Relaxed structures: Fr2CuF5

One point defect at a time was put into Fr2CuF5: F vacancy (5-fold site); Fr vacancy. The perfect cell has 32 atoms. Its lattice was held, and the atoms relaxed.

Fr2CuF5 (P4/mmm), spin-polarized, relaxed in PBEsol (doubtful):
{"group": "P4/mmm", "cell": {"a": 6.543, "c": 4.094}, "sites": [["Cu", "1a", 0, 0, 0], ["F", "1b", 0, 0, 0.5], ["F", "4j", 0.201, 0.201, 0], ["Fr", "2e", 0, 0.5, 0.5]]}

A neutral F vacancy (5-fold site) in Fr2CuF5 (P4/mmm), 32-atom cell, spin-polarized, relaxed in r2SCAN:
{"group": "Imm2", "cell": {"a": 9.471, "b": 16.079, "c": 9.471}, "sites": [["Cu", "2a", 0, 0, 0.9769], ["Cu", "2b", 0, 0.5, 0.9984], ["Cu", "4d", 0, 0.2476, 0.0026], ["F", "2a", 0, 0, 0.7801], ["F", "2b", 0, 0.5, 0.1976], ["F", "2b", 0, 0.5, 0.7984], ["F", "4c", 0.1914, 0, 0.0086], ["F", "4c", 0.1999, 0.5, 0.9969], ["F", "4d", 0, 0.1236, 0.0059], ["F", "4d", 0, 0.2476, 0.8027], ["F", "4d", 0, 0.2479, 0.202], ["F", "4d", 0, 0.3754, 0.9992], ["F", "8e", 0.1995, 0.2486, 0.002], ["Fr", "8e", 0.2416, 0.3715, 0.7526], ["Fr", "8e", 0.2451, 0.3744, 0.2484]]}

A neutral Fr vacancy in Fr2CuF5 (P4/mmm), 32-atom cell, spin-polarized, relaxed in r2SCAN:
{"group": "Fmmm", "cell": {"a": 13.394, "b": 13.394, "c": 16.079}, "sites": [["Cu", "16n", 0.2434, 0, 0.3752], ["F", "8d", 0.25, 0, 0.25], ["F", "8g", 0.2343, 0, 0.5], ["F", "32p", 0.1467, 0.097, 0.3714], ["F", "32p", 0.1616, 0.0973, 0.1233], ["Fr", "4b", 0, 0, 0.5], ["Fr", "8e", 0.25, 0.25, 0], ["Fr", "8f", 0.25, 0.25, 0.25], ["Fr", "8i", 0, 0, 0.2315]]}

A neutral Fr vacancy in Fr2CuF5 (P4/mmm), 32-atom cell, spin-polarized, relaxed in PBEsol (doubtful):
{"group": "Fmmm", "cell": {"a": 13.087, "b": 13.087, "c": 16.377}, "sites": [["Cu", "16n", 0.2437, 0, 0.3752], ["F", "8d", 0.25, 0, 0.25], ["F", "8g", 0.2371, 0, 0.5], ["F", "32p", 0.1449, 0.099, 0.3722], ["F", "32p", 0.1593, 0.0994, 0.1242], ["Fr", "4b", 0, 0, 0.5], ["Fr", "8e", 0.25, 0.25, 0], ["Fr", "8f", 0.25, 0.25, 0.25], ["Fr", "8i", 0, 0, 0.2335]]}
